Relaxed structures from a DFT study of the step SiH2Cl2(g) → SiHCl2* + H* (at the two atoms of one dimer (bare Ge and bare Ge)) on clean Si(001)-2×1

They can include metastable forms, forms that only their symmetry keeps from distorting, and reference structures, such as a clean host or a free molecule. Many lattices were held, and may come from another functional. Learned potentials proposed many of the starting structures, and made any amorphous part.

A slab (2 Cl, 2 Ge, 34 H and 111 Si atoms), relaxed in r2SCAN+rVV10 with the first 64 atoms held:
149
Lattice="15.3748 0 0 0 15.3748 0 0 0 22" pbc="T T F"
H 1.922 0.789 4.75
H 5.766 0.789 4.75
H 9.609 0.789 4.75
H 13.453 0.789 4.75
H 1.922 3.055 4.75
H 5.766 3.055 4.75
H 9.609 3.055 4.75
H 13.453 3.055 4.75
H 1.922 4.633 4.75
H 5.766 4.633 4.75
H 9.609 4.633 4.75
H 13.453 4.633 4.75
H 1.922 6.899 4.75
H 5.766 6.899 4.75
H 9.609 6.899 4.75
H 13.453 6.899 4.75
H 1.922 8.476 4.75
H 5.766 8.476 4.75
H 9.609 8.476 4.75
H 13.453 8.476 4.75
H 1.922 10.742 4.75
H 5.766 10.742 4.75
H 9.609 10.742 4.75
H 13.453 10.742 4.75
H 1.922 12.32 4.75
H 5.766 12.32 4.75
H 9.609 12.32 4.75
H 13.453 12.32 4.75
H 1.922 14.586 4.75
H 5.766 14.586 4.75
H 9.609 14.586 4.75
H 13.453 14.586 4.75
Si 1.922 1.922 5.718
Si 5.766 1.922 5.718
Si 9.609 1.922 5.718
Si 13.453 1.922 5.718
Si 1.922 5.766 5.718
Si 5.766 5.766 5.718
Si 9.609 5.766 5.718
Si 13.453 5.766 5.718
Si 1.922 9.609 5.718
Si 5.766 9.609 5.718
Si 9.609 9.609 5.718
Si 13.453 9.609 5.718
Si 1.922 13.453 5.718
Si 5.766 13.453 5.718
Si 9.609 13.453 5.718
Si 13.453 13.453 5.718
Si 0 1.922 7.077
Si 3.844 1.922 7.077
Si 7.687 1.922 7.077
Si 11.531 1.922 7.077
Si 0 5.766 7.077
Si 3.844 5.766 7.077
Si 7.687 5.766 7.077
Si 11.531 5.766 7.077
Si 0 9.609 7.077
Si 3.844 9.609 7.077
Si 7.687 9.609 7.077
Si 11.531 9.609 7.077
Si 0 13.453 7.077
Si 3.844 13.453 7.077
Si 7.687 13.453 7.077
Si 11.531 13.453 7.077
Si 3.908 0 8.431
Si 7.675 0 8.437
Si 11.596 0 8.431
Si 15.359 0 8.437
Si 3.863 3.843 8.434
Si 7.629 3.843 8.436
Si 11.545 3.842 8.434
Si 15.317 3.841 8.426
Si 3.907 7.687 8.433
Si 7.66 7.687 8.429
Si 11.584 7.687 8.43
Si 15.359 7.687 8.433
Si 3.863 11.532 8.434
Si 7.629 11.532 8.435
Si 11.545 11.533 8.434
Si 15.317 11.534 8.426
Si 1.955 0 9.691
Si 9.646 0 9.693
Si 1.893 3.843 9.686
Si 9.584 3.844 9.702
Si 1.952 7.687 9.69
Si 9.625 7.687 9.681
Si 1.893 11.532 9.687
Si 9.583 11.531 9.7
Si 5.794 0 9.89
Si 13.48 0 9.892
Si 5.739 3.843 9.891
Si 13.43 3.832 9.876
Si 5.79 7.688 9.897
Si 13.475 7.687 9.88
Si 5.739 11.532 9.89
Si 13.43 11.543 9.875
Si 1.922 1.923 11.015
Si 9.61 1.919 11.026
Si 1.921 5.764 11.013
Si 9.57 5.773 11.006
Si 1.921 9.611 11.013
Si 9.568 9.603 11.003
Si 1.922 13.452 11.015
Si 9.611 13.455 11.026
Si 5.764 1.919 11.298
Si 13.451 1.922 11.301
Si 5.77 5.759 11.302
Si 13.471 5.755 11.271
Si 5.77 9.616 11.301
Si 13.471 9.621 11.269
Si 5.764 13.455 11.298
Si 13.451 13.453 11.302
Si 0.106 2.029 12.549
Si 0.107 5.652 12.548
Si 7.803 5.676 12.543
Si 11.429 5.77 12.478
Si 3.737 5.87 12.545
Si 3.737 9.507 12.545
Si 11.426 9.606 12.471
Si 0.106 9.721 12.548
Si 7.802 9.7 12.542
Si 0.106 13.343 12.549
Si 3.736 1.818 12.551
Si 11.428 1.799 12.566
Si 7.79 2.014 12.556
Si 7.79 13.359 12.555
Si 3.736 13.558 12.551
Si 11.427 13.574 12.567
Si 0.987 -0.001 13.281
Si 8.683 -0.001 13.298
Si 2.85 3.845 13.287
Si 10.496 3.798 13.293
Si 0.982 7.687 13.278
Si 2.85 11.531 13.287
Si 10.496 11.576 13.294
Ge 8.287 7.688 13.756
Ge 10.779 7.69 13.756
Si 3.21 0.001 14.003
Si 10.911 0 14.031
Si 0.622 3.841 14.012
Si 8.28 3.844 13.988
Si 3.206 7.688 13.995
Si 0.623 11.532 14.012
Si 8.279 11.53 13.989
H 7.815 7.688 15.219
H 13.324 7.667 15.77
Si 11.847 7.732 15.857
Cl 11.366 9.486 16.804
Cl 11.223 6.132 16.971

A slab (2 Cl, 2 Ge, 34 H and 111 Si atoms), relaxed in rev-vdW-DF2 with the first 64 atoms held:
149
Lattice="15.3748 0 0 0 15.3748 0 0 0 22" pbc="T T F"
H 1.922 0.789 4.75
H 5.766 0.789 4.75
H 9.609 0.789 4.75
H 13.453 0.789 4.75
H 1.922 3.055 4.75
H 5.766 3.055 4.75
H 9.609 3.055 4.75
H 13.453 3.055 4.75
H 1.922 4.633 4.75
H 5.766 4.633 4.75
H 9.609 4.633 4.75
H 13.453 4.633 4.75
H 1.922 6.899 4.75
H 5.766 6.899 4.75
H 9.609 6.899 4.75
H 13.453 6.899 4.75
H 1.922 8.476 4.75
H 5.766 8.476 4.75
H 9.609 8.476 4.75
H 13.453 8.476 4.75
H 1.922 10.742 4.75
H 5.766 10.742 4.75
H 9.609 10.742 4.75
H 13.453 10.742 4.75
H 1.922 12.32 4.75
H 5.766 12.32 4.75
H 9.609 12.32 4.75
H 13.453 12.32 4.75
H 1.922 14.586 4.75
H 5.766 14.586 4.75
H 9.609 14.586 4.75
H 13.453 14.586 4.75
Si 1.922 1.922 5.718
Si 5.766 1.922 5.718
Si 9.609 1.922 5.718
Si 13.453 1.922 5.718
Si 1.922 5.766 5.718
Si 5.766 5.766 5.718
Si 9.609 5.766 5.718
Si 13.453 5.766 5.718
Si 1.922 9.609 5.718
Si 5.766 9.609 5.718
Si 9.609 9.609 5.718
Si 13.453 9.609 5.718
Si 1.922 13.453 5.718
Si 5.766 13.453 5.718
Si 9.609 13.453 5.718
Si 13.453 13.453 5.718
Si 0 1.922 7.077
Si 3.844 1.922 7.077
Si 7.687 1.922 7.077
Si 11.531 1.922 7.077
Si 0 5.766 7.077
Si 3.844 5.766 7.077
Si 7.687 5.766 7.077
Si 11.531 5.766 7.077
Si 0 9.609 7.077
Si 3.844 9.609 7.077
Si 7.687 9.609 7.077
Si 11.531 9.609 7.077
Si 0 13.453 7.077
Si 3.844 13.453 7.077
Si 7.687 13.453 7.077
Si 11.531 13.453 7.077
Si 3.908 0 8.443
Si 7.676 0 8.449
Si 11.597 0 8.444
Si 15.359 0 8.449
Si 3.862 3.843 8.445
Si 7.629 3.843 8.448
Si 11.544 3.842 8.446
Si 15.317 3.841 8.439
Si 3.907 7.687 8.446
Si 7.659 7.687 8.441
Si 11.584 7.687 8.442
Si 15.359 7.687 8.445
Si 3.862 11.532 8.445
Si 7.628 11.532 8.447
Si 11.544 11.533 8.446
Si 15.316 11.534 8.439
Si 1.953 0 9.715
Si 9.646 -0.001 9.72
Si 1.894 3.843 9.712
Si 9.583 3.844 9.727
Si 1.95 7.688 9.716
Si 9.623 7.687 9.706
Si 1.893 11.532 9.712
Si 9.582 11.531 9.726
Si 5.795 0 9.908
Si 13.481 0 9.913
Si 5.737 3.843 9.908
Si 13.429 3.832 9.895
Si 5.79 7.688 9.916
Si 13.475 7.688 9.899
Si 5.737 11.532 9.908
Si 13.429 11.544 9.894
Si 1.92 5.764 11.05
Si 9.567 5.773 11.043
Si 9.565 9.603 11.041
Si 1.92 1.923 11.051
Si 9.609 1.919 11.063
Si 1.919 9.611 11.051
Si 1.92 13.452 11.05
Si 9.609 13.454 11.063
Si 5.762 1.92 11.322
Si 13.449 1.922 11.33
Si 5.769 5.758 11.329
Si 13.473 5.754 11.297
Si 5.769 9.617 11.327
Si 13.472 9.621 11.295
Si 5.762 13.455 11.323
Si 13.449 13.453 11.331
Si 11.433 5.766 12.519
Si 11.43 9.61 12.513
Si 3.74 1.809 12.594
Si 11.431 1.789 12.613
Si 0.1 2.037 12.594
Si 7.781 2.023 12.598
Si 0.101 5.643 12.593
Si 7.796 5.663 12.588
Si 3.742 5.879 12.59
Si 3.742 9.498 12.589
Si 0.099 9.73 12.594
Si 7.795 9.713 12.588
Si 0.1 13.335 12.594
Si 7.781 13.349 12.598
Si 3.74 13.568 12.594
Si 11.43 13.584 12.614
Si 0.991 -0.001 13.329
Si 8.68 -0.001 13.339
Si 2.847 3.845 13.332
Si 10.487 3.792 13.343
Si 0.981 7.687 13.326
Si 2.847 11.532 13.332
Si 10.486 11.581 13.346
Ge 8.264 7.689 13.811
Ge 10.778 7.69 13.812
Si 3.231 0.001 14.092
Si 10.923 0 14.12
Si 0.604 3.841 14.101
Si 8.254 3.842 14.08
Si 3.223 7.689 14.083
Si 0.604 11.532 14.101
Si 8.251 11.532 14.083
H 7.789 7.689 15.291
H 13.387 7.668 15.8
Si 11.897 7.735 15.903
Cl 11.432 9.506 16.868
Cl 11.287 6.124 17.044

A slab (2 Cl, 2 Ge, 34 H and 111 Si atoms), relaxed in PBEsol with the first 64 atoms held:
149
Lattice="15.3748 0 0 0 15.3748 0 0 0 22" pbc="T T F"
H 1.922 0.789 4.75
H 5.766 0.789 4.75
H 9.609 0.789 4.75
H 13.453 0.789 4.75
H 1.922 3.055 4.75
H 5.766 3.055 4.75
H 9.609 3.055 4.75
H 13.453 3.055 4.75
H 1.922 4.633 4.75
H 5.766 4.633 4.75
H 9.609 4.633 4.75
H 13.453 4.633 4.75
H 1.922 6.899 4.75
H 5.766 6.899 4.75
H 9.609 6.899 4.75
H 13.453 6.899 4.75
H 1.922 8.476 4.75
H 5.766 8.476 4.75
H 9.609 8.476 4.75
H 13.453 8.476 4.75
H 1.922 10.742 4.75
H 5.766 10.742 4.75
H 9.609 10.742 4.75
H 13.453 10.742 4.75
H 1.922 12.32 4.75
H 5.766 12.32 4.75
H 9.609 12.32 4.75
H 13.453 12.32 4.75
H 1.922 14.586 4.75
H 5.766 14.586 4.75
H 9.609 14.586 4.75
H 13.453 14.586 4.75
Si 1.922 1.922 5.718
Si 5.766 1.922 5.718
Si 9.609 1.922 5.718
Si 13.453 1.922 5.718
Si 1.922 5.766 5.718
Si 5.766 5.766 5.718
Si 9.609 5.766 5.718
Si 13.453 5.766 5.718
Si 1.922 9.609 5.718
Si 5.766 9.609 5.718
Si 9.609 9.609 5.718
Si 13.453 9.609 5.718
Si 1.922 13.453 5.718
Si 5.766 13.453 5.718
Si 9.609 13.453 5.718
Si 13.453 13.453 5.718
Si 0 1.922 7.077
Si 3.844 1.922 7.077
Si 7.687 1.922 7.077
Si 11.531 1.922 7.077
Si 0 5.766 7.077
Si 3.844 5.766 7.077
Si 7.687 5.766 7.077
Si 11.531 5.766 7.077
Si 0 9.609 7.077
Si 3.844 9.609 7.077
Si 7.687 9.609 7.077
Si 11.531 9.609 7.077
Si 0 13.453 7.077
Si 3.844 13.453 7.077
Si 7.687 13.453 7.077
Si 11.531 13.453 7.077
Si 3.914 0 8.429
Si 7.676 0 8.435
Si 11.602 0 8.431
Si 15.359 0 8.436
Si 3.863 3.843 8.433
Si 7.626 3.844 8.436
Si 11.545 3.842 8.434
Si 15.312 3.841 8.426
Si 3.913 7.687 8.432
Si 7.659 7.687 8.428
Si 11.59 7.687 8.43
Si 15.358 7.687 8.433
Si 3.863 11.532 8.433
Si 7.625 11.532 8.435
Si 11.545 11.533 8.433
Si 15.311 11.534 8.426
Si 1.957 0 9.688
Si 9.649 0 9.691
Si 1.892 3.843 9.685
Si 9.583 3.845 9.703
Si 1.954 7.688 9.688
Si 9.626 7.687 9.678
Si 1.891 11.532 9.685
Si 9.582 11.53 9.701
Si 5.798 0 9.886
Si 13.484 0 9.892
Si 5.737 3.844 9.889
Si 13.427 3.832 9.877
Si 5.793 7.688 9.895
Si 13.478 7.688 9.881
Si 5.736 11.531 9.888
Si 13.426 11.544 9.876
Si 1.921 1.923 11.016
Si 9.61 1.918 11.027
Si 1.922 5.764 11.014
Si 9.573 5.775 11.01
Si 1.922 9.611 11.015
Si 9.571 9.601 11.008
Si 1.921 13.452 11.015
Si 9.61 13.456 11.027
Si 5.763 1.92 11.289
Si 13.45 1.921 11.297
Si 5.772 5.76 11.297
Si 13.475 5.755 11.268
Si 5.772 9.615 11.296
Si 13.473 9.621 11.267
Si 5.763 13.455 11.289
Si 13.449 13.454 11.299
Si 3.74 1.802 12.545
Si 0.103 2.044 12.546
Si 7.783 2.029 12.549
Si 0.107 5.634 12.546
Si 7.802 5.663 12.542
Si 11.434 5.774 12.479
Si 3.742 5.886 12.54
Si 3.743 9.491 12.54
Si 11.432 9.602 12.475
Si 0.105 9.738 12.546
Si 7.801 9.712 12.542
Si 0.103 13.328 12.545
Si 7.783 13.343 12.549
Si 3.739 13.576 12.545
Si 11.43 1.779 12.564
Si 11.428 13.595 12.565
Si 1.005 -0.001 13.232
Si 2.837 3.845 13.234
Si 10.472 3.787 13.241
Si 0.998 7.686 13.229
Si 2.837 11.532 13.234
Si 10.47 11.587 13.245
Si 8.695 15.373 13.246
Ge 8.277 7.688 13.745
Ge 10.766 7.689 13.767
Si 3.213 0.001 14.025
Si 0.627 3.839 14.034
Si 8.272 3.842 14.009
Si 3.208 7.689 14.016
Si 0.627 11.534 14.033
Si 8.269 11.531 14.013
Si 10.904 0 14.057
H 7.807 7.688 15.22
H 13.318 7.67 15.805
Si 11.824 7.729 15.884
Cl 11.335 9.477 16.849
Cl 11.21 6.12 17.004
